Relaxed structures from a DFT study of W substituting for Ti at the (113) twin boundary in C54 TiSi2

They can include metastable forms and reference structures, such as a clean host or a free molecule. Learned potentials proposed many of the starting structures, and made any amorphous part.

A periodic cell (Si96Ti47W), relaxed in r2SCAN with the first 20 atoms held:
144
Lattice="9.5151 0 0 3.6002 7.5218 0 0 0 28.5201" pbc="T T T"
Si 4.846 6.03 0.62
Si 9.604 6.03 0.62
Si 2.332 2.714 0.798
Si 7.089 2.714 0.798
Si 7.17 7.119 0.988
Si 11.927 7.119 0.988
Ti 4.736 3.611 1.325
Ti 9.494 3.611 1.325
Ti 1.089 0.76 1.959
Ti 5.847 0.76 1.959
Si 5.851 3.106 26.731
Si 10.609 3.106 26.731
Si 4.641 5.986 26.879
Si 9.398 5.986 26.879
Ti 3.598 1.864 27.319
Ti 8.355 1.864 27.319
Si 1.187 0.91 28.019
Si 5.945 0.91 28.019
Ti 2.397 4.916 28.019
Ti 7.155 4.916 28.019
Si 2.352 4.866 2.134
Si 7.109 4.865 2.133
Si 3.525 1.891 2.763
Si 8.283 1.891 2.762
Si 4.8 5.92 3.016
Si 9.556 5.921 3.015
Si 5.934 3.069 3.509
Si 10.692 3.067 3.507
Ti 7.148 7.047 3.67
Ti 11.906 7.048 3.67
Ti 3.541 4.155 4.304
Ti 8.297 4.155 4.303
Si 1.137 0.713 4.495
Si 5.896 0.713 4.495
Si 5.94 5.311 5.127
Si 10.697 5.311 5.122
Si 3.589 1.805 5.271
Si 8.345 1.807 5.269
Si 3.611 6.418 5.84
Si 8.368 6.421 5.84
Ti 10.71 2.946 6.048
Ti 5.952 2.945 6.052
Ti 2.367 0.042 6.631
Ti 7.123 0.045 6.631
Si 3.559 4.103 6.849
Si 8.312 4.106 6.848
Si 4.725 1.191 7.427
Si 9.48 1.191 7.417
Si 6.006 5.203 7.625
Si 10.762 5.206 7.611
Si 2.422 2.301 8.172
Si 7.181 2.31 8.18
Ti 3.604 6.362 8.383
Ti 8.35 6.361 8.383
Ti 4.779 3.439 9
Ti 9.544 3.438 8.979
Si 7.108 0.005 9.178
Si 5.956 7.515 9.179
Si 2.387 4.608 9.786
Si 7.143 4.603 9.811
Si 9.576 1.071 9.93
Si 4.811 1.061 9.953
Si 4.837 5.712 10.51
Si 9.622 5.682 10.457
Ti 7.131 2.246 10.72
Ti 2.388 2.267 10.704
Ti 7.177 6.808 11.346
Ti 11.947 6.808 11.312
Si 9.535 3.432 11.538
Si 4.765 3.446 11.567
Si 1.232 0.475 12.094
Si 5.96 0.462 12.184
Si 2.525 4.405 12.465
Si 7.319 4.394 12.486
Si 3.729 1.523 12.629
Si 8.505 1.511 12.619
W 9.576 5.605 12.922
Ti 4.806 5.683 13.04
Ti 10.73 2.605 13.737
Ti 5.952 2.634 13.76
Si 7.403 6.526 13.825
Si 11.91 6.607 13.768
Si 3.474 1.486 14.893
Si 8.248 1.498 14.878
Si 10.722 4.866 15.024
Si 5.984 4.845 15.083
Si 5.931 0.377 15.18
Si 1.177 0.396 15.279
Ti 8.345 3.964 15.512
Ti 3.58 3.938 15.564
Ti 12.009 6.785 16.238
Ti 7.176 6.804 16.273
Si 5.961 2.675 16.386
Si 10.722 2.681 16.366
Si 4.79 5.643 17.042
Si 9.545 5.632 17.01
Si 3.529 1.635 17.278
Si 8.291 1.613 17.271
Si 2.393 4.469 17.765
Si 7.151 4.457 17.75
Ti 1.18 0.49 17.946
Ti 5.935 0.479 17.905
Ti 4.795 3.377 18.571
Ti 9.553 3.37 18.564
Si 7.193 6.819 18.775
Si 11.956 6.818 18.759
Si 2.399 2.219 19.39
Si 7.151 2.212 19.381
Si 4.753 5.724 19.538
Si 9.514 5.718 19.525
Si 4.734 1.103 20.102
Si 9.485 1.106 20.111
Ti 2.394 4.58 20.311
Ti 7.153 4.574 20.306
Ti 5.981 7.48 20.903
Ti 10.737 7.476 20.894
Si 4.796 3.417 21.113
Si 9.553 3.416 21.11
Si 3.626 6.329 21.689
Si 8.385 6.327 21.685
Si 2.357 2.316 21.886
Si 7.112 2.315 21.882
Si 5.936 5.214 22.438
Si 10.691 5.214 22.439
Ti 4.764 1.158 22.649
Ti 9.52 1.16 22.652
Ti 3.581 4.074 23.259
Ti 8.339 4.072 23.259
Si 2.416 -0.001 23.443
Si 7.173 0 23.439
Si 5.985 2.904 24.066
Si 10.743 2.906 24.068
Si 3.561 6.441 24.205
Si 8.319 6.44 24.202
Si 3.539 1.803 24.781
Si 8.296 1.802 24.783
Ti 5.993 5.253 24.974
Ti 10.75 5.254 24.973
Ti 1.19 0.701 25.586
Ti 5.948 0.7 25.585
Si 3.611 4.062 25.829
Si 8.368 4.062 25.829
Si 7.149 7.058 26.371
Si 11.907 7.057 26.372

A periodic cell (Si96Ti47W), relaxed in r2SCAN with the first 20 atoms held:
144
Lattice="9.5151 0 0 3.6002 7.5218 0 0 0 28.5201" pbc="T T T"
Si 4.846 6.03 0.62
Si 9.604 6.03 0.62
Si 2.332 2.714 0.798
Si 7.089 2.714 0.798
Si 7.17 7.119 0.988
Si 11.927 7.119 0.988
Ti 4.736 3.611 1.325
Ti 9.494 3.611 1.325
Ti 1.089 0.76 1.959
Ti 5.847 0.76 1.959
Si 5.851 3.106 26.731
Si 10.609 3.106 26.731
Si 4.641 5.986 26.879
Si 9.398 5.986 26.879
Ti 3.598 1.864 27.319
Ti 8.355 1.864 27.319
Si 1.187 0.91 28.019
Si 5.945 0.91 28.019
Ti 2.397 4.916 28.019
Ti 7.155 4.916 28.019
Si 2.349 4.866 2.135
Si 7.105 4.867 2.134
Si 3.523 1.893 2.761
Si 8.28 1.893 2.763
Si 4.791 5.923 3.017
Si 9.55 5.922 3.016
Si 5.927 3.071 3.509
Si 10.685 3.072 3.512
Ti 7.14 7.052 3.671
Ti 11.898 7.051 3.674
Ti 3.53 4.16 4.311
Ti 8.289 4.16 4.307
Si 1.127 0.719 4.499
Si 5.885 0.717 4.496
Si 5.929 5.319 5.127
Si 10.683 5.319 5.128
Si 3.576 1.807 5.266
Si 8.331 1.81 5.27
Si 3.599 6.431 5.848
Si 8.352 6.428 5.847
Ti 5.938 2.954 6.049
Ti 10.689 2.954 6.055
Ti 2.35 0.055 6.641
Ti 7.105 0.053 6.639
Si 3.543 4.12 6.856
Si 8.29 4.118 6.851
Si 4.702 1.207 7.422
Si 9.463 1.198 7.427
Si 5.986 5.21 7.617
Si 10.733 5.211 7.624
Si 2.429 2.288 8.155
Si 7.163 2.317 8.173
Ti 3.575 6.365 8.395
Ti 8.327 6.375 8.392
Ti 4.754 3.45 8.998
Ti 9.518 3.449 8.993
Si 7.085 0.002 9.182
Si 5.925 7.521 9.181
Si 2.33 4.631 9.832
Si 7.113 4.617 9.8
Si 4.792 1.081 9.939
Si 9.543 1.084 9.94
Si 4.8 5.726 10.518
Si 9.561 5.711 10.504
W 2.364 2.253 10.694
Ti 7.116 2.267 10.707
Ti 7.158 6.82 11.318
Ti 11.916 6.82 11.327
Si 9.521 3.443 11.558
Si 4.756 3.464 11.562
Si 1.183 0.476 12.123
Si 5.959 0.454 12.116
Si 2.507 4.411 12.458
Si 7.263 4.414 12.472
Si 3.743 1.52 12.611
Si 8.468 1.531 12.619
Ti 9.53 5.634 13.035
Ti 4.761 5.656 13.043
Ti 5.951 2.605 13.739
Ti 10.72 2.606 13.748
Si 7.186 6.602 13.752
Si 11.919 6.619 13.763
Si 3.492 1.494 14.874
Si 8.263 1.491 14.881
Si 6.011 4.809 15.051
Si 10.769 4.814 15.055
Si 5.938 0.401 15.233
Si 1.187 0.402 15.255
Ti 3.614 3.912 15.576
Ti 8.37 3.918 15.57
Ti 7.257 6.766 16.211
Ti 12.024 6.764 16.221
Si 6.003 2.656 16.382
Si 10.76 2.657 16.389
Si 4.829 5.626 17.024
Si 9.584 5.627 17.02
Si 3.559 1.603 17.271
Si 8.314 1.603 17.275
Si 7.181 4.449 17.763
Si 2.424 4.451 17.766
Ti 1.21 0.473 17.929
Ti 5.968 0.473 17.922
Ti 4.822 3.363 18.563
Ti 9.579 3.363 18.565
Si 7.224 6.806 18.75
Si 11.982 6.808 18.754
Si 2.425 2.204 19.386
Si 7.18 2.204 19.387
Si 4.777 5.711 19.529
Si 9.535 5.713 19.528
Si 4.756 1.094 20.101
Si 9.513 1.096 20.104
Ti 2.416 4.571 20.309
Ti 7.174 4.571 20.307
Ti 6.003 7.469 20.892
Ti 10.76 7.469 20.894
Si 4.815 3.409 21.109
Si 9.573 3.409 21.11
Si 3.648 6.322 21.685
Si 8.406 6.322 21.684
Si 2.371 2.308 21.882
Si 7.129 2.308 21.883
Si 5.952 5.208 22.437
Si 10.709 5.209 22.438
Ti 4.779 1.153 22.648
Ti 9.536 1.153 22.649
Ti 3.596 4.068 23.256
Ti 8.354 4.068 23.256
Si 6.028 7.517 23.438
Si 10.786 7.517 23.439
Si 5.997 2.902 24.066
Si 10.755 2.902 24.065
Si 3.57 6.436 24.203
Si 8.328 6.436 24.203
Si 3.55 1.799 24.779
Si 8.307 1.799 24.78
Ti 5.998 5.251 24.973
Ti 10.756 5.252 24.974
Ti 1.199 0.698 25.584
Ti 5.956 0.698 25.584
Si 3.614 4.06 25.828
Si 8.372 4.06 25.828
Si 7.154 7.056 26.37
Si 11.911 7.056 26.371

A periodic cell (Si96Ti47W), relaxed in r2SCAN with the first 20 atoms held:
144
Lattice="9.5151 0 0 3.6002 7.5218 0 0 0 28.5201" pbc="T T T"
Si 4.846 6.03 0.62
Si 9.604 6.03 0.62
Si 2.332 2.714 0.798
Si 7.089 2.714 0.798
Si 7.17 7.119 0.988
Si 11.927 7.119 0.988
Ti 4.736 3.611 1.325
Ti 9.494 3.611 1.325
Ti 1.089 0.76 1.959
Ti 5.847 0.76 1.959
Si 5.851 3.106 26.731
Si 10.609 3.106 26.731
Si 4.641 5.986 26.879
Si 9.398 5.986 26.879
Ti 3.598 1.864 27.319
Ti 8.355 1.864 27.319
Si 1.187 0.91 28.019
Si 5.945 0.91 28.019
Ti 2.397 4.916 28.019
Ti 7.155 4.916 28.019
Si 2.348 4.867 2.134
Si 7.105 4.867 2.135
Si 3.522 1.892 2.762
Si 8.281 1.893 2.763
Si 4.793 5.922 3.015
Si 9.55 5.921 3.015
Si 5.927 3.071 3.511
Si 10.685 3.072 3.511
Ti 7.14 7.051 3.672
Ti 11.897 7.051 3.671
Ti 3.531 4.16 4.306
Ti 8.29 4.159 4.309
Si 1.126 0.718 4.497
Si 5.884 0.716 4.498
Si 5.929 5.317 5.127
Si 10.685 5.318 5.126
Si 3.573 1.81 5.268
Si 8.331 1.808 5.269
Si 3.599 6.427 5.842
Si 8.355 6.428 5.847
Ti 5.935 2.95 6.052
Ti 10.69 2.952 6.054
Ti 2.349 0.053 6.632
Ti 7.108 0.051 6.637
Si 3.537 4.117 6.848
Si 8.294 4.117 6.854
Si 4.698 1.201 7.424
Si 9.458 1.196 7.426
Si 5.98 5.214 7.618
Si 10.735 5.213 7.624
Si 2.407 2.309 8.174
Si 7.161 2.32 8.178
Ti 3.571 6.369 8.389
Ti 8.331 6.371 8.394
Ti 4.75 3.461 8.997
Ti 9.512 3.451 8.999
Si 2.322 0.006 9.177
Si 7.046 0.009 9.183
Si 2.352 4.612 9.794
Si 7.111 4.615 9.799
Si 4.786 1.085 9.939
Si 9.581 1.072 9.943
Si 4.797 5.724 10.511
Si 9.554 5.712 10.514
Ti 2.353 2.264 10.71
Ti 7.112 2.262 10.708
Ti 7.154 6.816 11.328
W 11.903 6.829 11.313
Si 9.495 3.449 11.561
Si 4.741 3.453 11.567
Si 1.215 0.471 12.137
Si 5.949 0.466 12.111
Si 2.536 4.405 12.413
Si 7.262 4.409 12.47
Si 3.703 1.531 12.621
Si 8.456 1.54 12.622
Ti 4.769 5.644 13.028
Ti 9.521 5.652 13.039
Ti 5.968 2.589 13.749
Ti 10.713 2.613 13.747
Si 7.168 6.601 13.766
Si 11.951 6.567 13.767
Si 3.521 1.499 14.883
Si 8.263 1.487 14.876
Si 6.012 4.814 15.051
Si 10.756 4.816 15.061
Si 1.194 0.409 15.249
Si 5.942 0.403 15.262
Ti 3.612 3.929 15.567
Ti 8.368 3.912 15.584
Ti 7.265 6.77 16.223
Ti 12.023 6.77 16.213
Si 6.008 2.662 16.392
Si 10.766 2.657 16.386
Si 4.832 5.629 17.025
Si 9.583 5.634 17.027
Si 3.559 1.607 17.278
Si 8.311 1.605 17.274
Si 2.429 4.454 17.766
Si 7.18 4.458 17.77
Ti 1.212 0.477 17.929
Ti 5.968 0.478 17.935
Ti 4.823 3.368 18.568
Ti 9.581 3.366 18.562
Si 7.227 6.812 18.759
Si 11.982 6.81 18.753
Si 2.424 2.209 19.388
Si 7.184 2.21 19.39
Si 4.778 5.716 19.532
Si 9.536 5.714 19.532
Si 4.756 1.101 20.108
Si 9.514 1.097 20.105
Ti 2.417 4.574 20.309
Ti 7.175 4.575 20.313
Ti 6.003 7.473 20.896
Ti 10.761 7.473 20.894
Si 4.816 3.413 21.113
Si 9.574 3.411 21.11
Si 3.648 6.325 21.686
Si 8.406 6.325 21.688
Si 2.372 2.311 21.885
Si 7.13 2.31 21.885
Si 5.952 5.211 22.44
Si 10.71 5.21 22.438
Ti 4.779 1.156 22.652
Ti 9.537 1.155 22.65
Ti 3.596 4.07 23.258
Ti 8.354 4.07 23.257
Si 6.029 7.519 23.441
Si 10.786 7.518 23.44
Si 5.998 2.904 24.067
Si 10.755 2.904 24.066
Si 3.57 6.438 24.204
Si 8.328 6.438 24.204
Si 3.549 1.8 24.781
Si 8.307 1.8 24.78
Ti 5.999 5.253 24.975
Ti 10.756 5.253 24.974
Ti 1.199 0.699 25.585
Ti 5.957 0.699 25.585
Si 3.615 4.061 25.829
Si 8.372 4.06 25.828
Si 7.154 7.057 26.372
Si 11.911 7.057 26.372

A periodic cell (Si96Ti47W), relaxed in r2SCAN with the first 20 atoms held:
144
Lattice="9.5151 0 0 3.6002 7.5218 0 0 0 28.5201" pbc="T T T"
Si 4.846 6.03 0.62
Si 9.604 6.03 0.62
Si 2.332 2.714 0.798
Si 7.089 2.714 0.798
Si 7.17 7.119 0.988
Si 11.927 7.119 0.988
Ti 4.736 3.611 1.325
Ti 9.494 3.611 1.325
Ti 1.089 0.76 1.959
Ti 5.847 0.76 1.959
Si 5.851 3.106 26.731
Si 10.609 3.106 26.731
Si 4.641 5.986 26.879
Si 9.398 5.986 26.879
Ti 3.598 1.864 27.319
Ti 8.355 1.864 27.319
Si 1.187 0.91 28.019
Si 5.945 0.91 28.019
Ti 2.397 4.916 28.019
Ti 7.155 4.916 28.019
Si 2.344 4.866 2.134
Si 7.101 4.866 2.134
Si 3.521 1.892 2.763
Si 8.278 1.892 2.764
Si 4.786 5.92 3.015
Si 9.544 5.92 3.015
Si 5.923 3.07 3.512
Si 10.681 3.069 3.511
Ti 7.132 7.049 3.671
Ti 11.889 7.049 3.671
Ti 3.524 4.158 4.307
Ti 8.282 4.157 4.308
Si 1.115 0.714 4.496
Si 5.873 0.714 4.497
Si 5.918 5.314 5.128
Si 10.676 5.315 5.129
Si 3.561 1.807 5.271
Si 8.319 1.806 5.272
Si 3.585 6.423 5.845
Si 8.343 6.423 5.845
Ti 5.921 2.947 6.053
Ti 10.677 2.947 6.052
Ti 2.335 0.048 6.635
Ti 7.092 0.047 6.638
Si 3.52 4.109 6.851
Si 8.276 4.108 6.854
Si 4.689 1.196 7.427
Si 9.445 1.195 7.427
Si 5.961 5.207 7.623
Si 10.717 5.207 7.623
Si 2.384 2.308 8.178
Si 7.14 2.307 8.184
Ti 3.553 6.362 8.39
Ti 8.309 6.363 8.388
Ti 4.734 3.45 8.999
Ti 9.495 3.444 9.001
Si 5.902 7.519 9.178
Si 10.66 7.516 9.184
Si 2.331 4.612 9.804
Si 7.088 4.61 9.809
Si 4.76 1.082 9.941
Si 9.517 1.075 9.945
Si 4.778 5.716 10.523
Si 9.532 5.711 10.515
Ti 2.332 2.261 10.713
Ti 7.09 2.256 10.723
Ti 7.128 6.819 11.314
Ti 11.891 6.813 11.33
Si 9.473 3.448 11.577
Si 4.711 3.456 11.575
Si 1.181 0.455 12.103
Si 5.93 0.451 12.101
Si 2.454 4.415 12.441
Si 7.21 4.417 12.442
Si 3.686 1.522 12.618
Si 8.455 1.51 12.624
Ti 9.461 5.642 13.05
Ti 4.702 5.658 13.071
Si 7.095 6.636 13.747
Ti 5.943 2.591 13.755
Ti 10.71 2.595 13.769
Si 11.768 6.631 13.772
Si 3.547 1.494 14.878
Si 8.294 1.505 14.884
Si 6.048 4.801 15.038
Si 10.755 4.846 15.055
Si 5.975 0.336 15.227
Si 1.187 0.389 15.292
Ti 3.636 3.899 15.611
Ti 8.398 3.893 15.63
Ti 7.294 6.762 16.212
W 12.081 6.797 16.239
Si 6.04 2.633 16.391
Si 1.282 2.662 16.397
Si 4.848 5.644 16.998
Si 9.607 5.636 17.025
Si 3.579 1.597 17.279
Si 8.32 1.631 17.28
Si 2.453 4.457 17.784
Si 7.209 4.453 17.78
Ti 1.232 0.475 17.949
Ti 6.008 0.468 17.933
Ti 4.839 3.369 18.559
Ti 9.607 3.371 18.569
Si 7.254 6.811 18.759
Si 12.031 6.792 18.785
Si 2.458 2.209 19.399
Si 7.2 2.205 19.398
Si 4.799 5.725 19.524
Si 9.561 5.721 19.533
Si 4.778 1.099 20.106
Si 9.537 1.108 20.113
Ti 2.438 4.578 20.314
Ti 7.191 4.577 20.311
Ti 6.028 7.476 20.898
Ti 10.778 7.477 20.898
Si 4.83 3.413 21.107
Si 9.592 3.417 21.114
Si 3.671 6.326 21.689
Si 8.424 6.327 21.69
Si 2.387 2.311 21.89
Si 7.143 2.312 21.892
Si 5.97 5.212 22.44
Si 10.728 5.214 22.442
Ti 4.791 1.157 22.653
Ti 9.549 1.157 22.654
Ti 3.612 4.071 23.257
Ti 8.368 4.071 23.259
Si 6.038 7.52 23.442
Si 10.796 7.52 23.442
Si 6.008 2.906 24.069
Si 10.766 2.906 24.069
Si 3.579 6.437 24.206
Si 8.337 6.438 24.206
Si 3.559 1.8 24.781
Si 8.317 1.8 24.782
Ti 6.005 5.254 24.976
Ti 10.761 5.254 24.976
Ti 1.206 0.699 25.585
Ti 5.964 0.699 25.586
Si 3.617 4.061 25.829
Si 8.375 4.061 25.829
Si 7.157 7.058 26.373
Si 11.915 7.058 26.373

A periodic cell (Si96Ti47W), relaxed in r2SCAN with the first 20 atoms held:
144
Lattice="9.5151 0 0 3.6002 7.5218 0 0 0 28.5201" pbc="T T T"
Si 4.846 6.03 0.62
Si 9.604 6.03 0.62
Si 2.332 2.714 0.798
Si 7.089 2.714 0.798
Si 7.17 7.119 0.988
Si 11.927 7.119 0.988
Ti 4.736 3.611 1.325
Ti 9.494 3.611 1.325
Ti 1.089 0.76 1.959
Ti 5.847 0.76 1.959
Si 5.851 3.106 26.731
Si 10.609 3.106 26.731
Si 4.641 5.986 26.879
Si 9.398 5.986 26.879
Ti 3.598 1.864 27.319
Ti 8.355 1.864 27.319
Si 1.187 0.91 28.019
Si 5.945 0.91 28.019
Ti 2.397 4.916 28.019
Ti 7.155 4.916 28.019
Si 2.345 4.867 2.134
Si 7.102 4.867 2.134
Si 3.522 1.894 2.764
Si 8.279 1.894 2.763
Si 4.789 5.922 3.016
Si 9.545 5.922 3.015
Si 5.925 3.072 3.511
Si 10.682 3.072 3.511
Ti 7.134 7.051 3.671
Ti 11.892 7.053 3.67
Ti 3.527 4.161 4.308
Ti 8.284 4.161 4.307
Si 1.12 0.717 4.497
Si 5.876 0.718 4.496
Si 5.921 5.318 5.13
Si 10.68 5.319 5.126
Si 3.566 1.811 5.273
Si 8.323 1.812 5.272
Si 3.588 6.429 5.845
Si 8.346 6.428 5.845
Ti 5.925 2.951 6.052
Ti 10.685 2.954 6.051
Ti 2.341 0.052 6.636
Ti 7.096 0.054 6.633
Si 3.528 4.115 6.853
Si 8.281 4.115 6.852
Si 4.694 1.201 7.43
Si 9.452 1.202 7.424
Si 5.968 5.212 7.626
Si 10.723 5.216 7.617
Si 2.39 2.315 8.178
Si 7.147 2.316 8.181
Ti 3.562 6.372 8.39
Ti 8.316 6.369 8.39
Ti 4.742 3.454 9.005
Ti 9.501 3.458 8.994
Si 2.313 0.002 9.184
Si 7.065 0.007 9.174
Si 2.337 4.622 9.795
Si 7.093 4.618 9.812
Si 4.772 1.083 9.949
Si 9.531 1.093 9.937
Si 4.786 5.721 10.528
Si 9.546 5.726 10.523
Ti 2.34 2.269 10.71
Ti 7.1 2.265 10.719
Ti 7.143 6.811 11.323
Ti 11.9 6.839 11.304
Si 4.709 3.454 11.582
Si 9.486 3.468 11.563
Si 1.196 0.455 12.106
Si 5.949 0.464 12.13
Si 2.443 4.454 12.366
Si 7.246 4.4 12.475
Si 3.692 1.5 12.605
Si 8.475 1.542 12.614
Ti 4.696 5.648 13.082
Ti 9.509 5.642 13.081
Ti 10.747 2.607 13.744
Si 11.845 6.703 13.733
Ti 5.914 2.613 13.773
Si 7.137 6.58 13.751
Si 3.55 1.509 14.863
Si 8.293 1.49 14.876
Si 10.905 4.787 15.032
Si 5.984 4.793 15.065
Si 1.229 0.402 15.245
Si 5.924 0.391 15.23
Ti 8.391 3.903 15.572
W 3.653 3.831 15.796
Ti 7.276 6.748 16.209
Ti 12.072 6.749 16.205
Si 1.287 2.638 16.405
Si 6.051 2.637 16.409
Si 4.877 5.643 17.037
Si 9.625 5.626 16.987
Si 3.568 1.584 17.279
Si 8.339 1.588 17.279
Si 7.204 4.448 17.77
Si 2.382 4.466 17.818
Ti 1.225 0.466 17.946
Ti 5.99 0.468 17.931
Ti 4.822 3.36 18.561
Ti 9.586 3.359 18.562
Si 7.247 6.795 18.757
Si 12.006 6.809 18.761
Si 2.441 2.203 19.392
Si 7.199 2.203 19.391
Si 4.798 5.702 19.546
Si 9.547 5.714 19.522
Si 4.77 1.091 20.108
Si 9.532 1.099 20.113
Ti 2.433 4.57 20.331
Ti 7.196 4.569 20.316
Ti 6.018 7.469 20.895
Ti 10.774 7.466 20.896
Si 4.834 3.403 21.116
Si 9.588 3.41 21.112
Si 3.66 6.325 21.694
Si 8.422 6.321 21.688
Si 2.381 2.306 21.889
Si 7.139 2.305 21.885
Si 5.966 5.206 22.44
Si 10.721 5.207 22.446
Ti 4.79 1.151 22.653
Ti 9.547 1.152 22.654
Ti 3.608 4.067 23.259
Ti 8.363 4.066 23.258
Si 6.036 7.515 23.441
Si 10.794 7.516 23.443
Si 6.006 2.902 24.068
Si 10.764 2.901 24.069
Si 3.577 6.434 24.207
Si 8.334 6.434 24.206
Si 3.557 1.797 24.781
Si 8.313 1.799 24.781
Ti 6.003 5.251 24.976
Ti 10.761 5.25 24.978
Ti 1.204 0.697 25.585
Ti 5.962 0.697 25.586
Si 3.618 4.059 25.829
Si 8.375 4.059 25.829
Si 7.157 7.056 26.372
Si 11.914 7.058 26.372

A periodic cell (Si96Ti47W), relaxed in r2SCAN with the first 20 atoms held:
144
Lattice="9.5151 0 0 3.6002 7.5218 0 0 0 28.5201" pbc="T T T"
Si 4.846 6.03 0.62
Si 9.604 6.03 0.62
Si 2.332 2.714 0.798
Si 7.089 2.714 0.798
Si 7.17 7.119 0.988
Si 11.927 7.119 0.988
Ti 4.736 3.611 1.325
Ti 9.494 3.611 1.325
Ti 1.089 0.76 1.959
Ti 5.847 0.76 1.959
Si 5.851 3.106 26.731
Si 10.609 3.106 26.731
Si 4.641 5.986 26.879
Si 9.398 5.986 26.879
Ti 3.598 1.864 27.319
Ti 8.355 1.864 27.319
Si 1.187 0.91 28.019
Si 5.945 0.91 28.019
Ti 2.397 4.916 28.019
Ti 7.155 4.916 28.019
Si 2.349 4.867 2.136
Si 7.106 4.867 2.136
Si 3.523 1.895 2.766
Si 8.28 1.895 2.766
Si 4.795 5.923 3.018
Si 9.552 5.922 3.018
Si 5.927 3.073 3.514
Si 10.685 3.074 3.513
Ti 7.142 7.052 3.674
Ti 11.899 7.052 3.675
Ti 3.531 4.163 4.312
Ti 8.289 4.162 4.314
Si 1.128 0.719 4.499
Si 5.886 0.719 4.5
Si 5.928 5.322 5.134
Si 10.686 5.322 5.136
Si 3.575 1.814 5.274
Si 8.335 1.812 5.278
Si 3.597 6.434 5.853
Si 8.355 6.43 5.852
Ti 5.939 2.955 6.058
Ti 10.695 2.955 6.056
Ti 2.349 0.059 6.641
Ti 7.108 0.056 6.644
Si 3.539 4.119 6.857
Si 8.3 4.116 6.863
Si 4.707 1.204 7.43
Si 9.461 1.209 7.442
Si 5.984 5.222 7.629
Si 10.741 5.216 7.635
Si 2.404 2.322 8.184
Si 7.161 2.321 8.191
Ti 3.574 6.376 8.403
Ti 8.338 6.375 8.4
Ti 4.761 3.465 9
Ti 9.518 3.455 9.018
Si 2.325 0.018 9.185
Si 7.09 0.015 9.196
Si 2.355 4.621 9.817
Si 7.113 4.628 9.814
Si 4.787 1.096 9.942
Si 9.557 1.085 9.973
Si 4.81 5.729 10.524
Si 9.573 5.728 10.53
Ti 2.352 2.277 10.72
Ti 7.121 2.284 10.728
Ti 7.15 6.841 11.326
Ti 11.916 6.821 11.347
Si 4.738 3.474 11.561
Si 9.478 3.471 11.608
Si 5.965 0.465 12.092
Si 1.217 0.487 12.196
Si 2.561 4.373 12.547
Si 7.243 4.435 12.466
Si 3.725 1.534 12.609
Si 8.461 1.541 12.642
Ti 4.769 5.653 13.061
Ti 9.515 5.66 13.066
Ti 5.955 2.601 13.759
W 10.715 2.615 13.763
Si 7.15 6.632 13.757
Si 11.958 6.593 13.774
Si 3.497 1.508 14.861
Si 8.215 1.479 14.891
Si 6.034 4.803 15.051
Si 10.749 4.825 15.062
Si 1.171 0.355 15.155
Si 5.934 0.378 15.254
Ti 3.606 3.918 15.554
Ti 8.375 3.891 15.574
Ti 7.251 6.773 16.207
Ti 12.011 6.761 16.223
Si 10.765 2.627 16.377
Si 5.999 2.652 16.389
Si 4.827 5.622 17.016
Si 9.564 5.627 17.019
Si 3.541 1.613 17.257
Si 8.316 1.603 17.271
Si 2.418 4.447 17.747
Si 7.173 4.452 17.758
Ti 1.205 0.471 17.9
Ti 5.958 0.473 17.925
Ti 4.815 3.362 18.558
Ti 9.574 3.363 18.551
Si 7.216 6.807 18.742
Si 11.977 6.805 18.749
Si 2.419 2.196 19.378
Si 7.175 2.206 19.382
Si 4.771 5.711 19.521
Si 9.525 5.712 19.526
Si 4.748 1.096 20.099
Si 9.512 1.092 20.091
Ti 2.409 4.569 20.297
Ti 7.167 4.571 20.303
Ti 5.998 7.468 20.887
Ti 10.756 7.469 20.887
Si 4.811 3.41 21.105
Si 9.567 3.407 21.1
Si 3.642 6.32 21.678
Si 8.4 6.321 21.681
Si 2.366 2.308 21.878
Si 7.124 2.308 21.878
Si 5.948 5.208 22.433
Si 10.707 5.206 22.431
Ti 4.774 1.154 22.644
Ti 9.531 1.152 22.642
Ti 3.593 4.067 23.253
Ti 8.351 4.067 23.252
Si 6.024 7.517 23.435
Si 10.782 7.516 23.434
Si 5.995 2.901 24.063
Si 10.752 2.9 24.062
Si 3.567 6.437 24.198
Si 8.325 6.435 24.2
Si 3.547 1.799 24.778
Si 8.305 1.798 24.777
Ti 5.995 5.252 24.97
Ti 10.753 5.251 24.969
Ti 1.197 0.697 25.583
Ti 5.955 0.697 25.583
Si 3.613 4.06 25.826
Si 8.371 4.06 25.825
Si 7.153 7.056 26.368
Si 11.91 7.055 26.368
